Relaxed crystal structures

Zr5C4N (I4/m), relaxed in r2SCAN:
{"group": "I4/m", "cell": {"a": 7.414, "c": 4.686}, "sites": [["N", "2a", 0, 0, 0], ["C", "8h", 0.2013, 0.4008, 0], ["Zr", "2b", 0, 0, 0.5], ["Zr", "8h", 0.3003, 0.1005, 0]]}

Zr5CN4 (R-3m), relaxed in r2SCAN:
{"group": "R-3m", "cell": {"a": 3.266, "c": 39.855}, "sites": [["Zr", "3a", 0, 0, 0], ["Zr", "6c", 0, 0, 0.3992], ["Zr", "6c", 0, 0, 0.1998], ["C", "3b", 0, 0, 0.5], ["N", "6c", 0, 0, 0.2999], ["N", "6c", 0, 0, 0.0984]]}

Zr5CN4 (Cmcm), relaxed in r2SCAN:
{"group": "Cmcm", "cell": {"a": 3.239, "b": 28.041, "c": 10.808}, "sites": [["Zr", "4a", 0, 0, 0], ["Zr", "8f", 0, 0.1994, -0.0026], ["Zr", "8f", 0, 0.3995, 0.002], ["Zr", "4c", 0, 0.1329, 0.25], ["Zr", "4c", 0, 0.3328, 0.25], ["Zr", "4c", 0, 0.534, 0.25], ["Zr", "4c", 0, 0.7323, 0.25], ["Zr", "4c", 0, 0.9346, 0.25], ["N", "8f", 0, 0.0659, 0.1205], ["N", "8f", 0, 0.2657, 0.1192], ["N", "8f", 0, 0.4675, 0.1188], ["N", "8f", 0, 0.6669, 0.1196], ["C", "8f", 0, 0.8672, 0.1202]]}

Zr5CN4 (R-3m), relaxed in LDA:
{"group": "R-3m", "cell": {"a": 3.197, "c": 39.871}, "sites": [["Zr", "3a", 0, 0, 0], ["Zr", "6c", 0, 0, 0.3997], ["Zr", "6c", 0, 0, 0.133], ["C", "3b", 0, 0, 0.5], ["N", "6c", 0, 0, 0.3017], ["N", "6c", 0, 0, 0.2331]]}
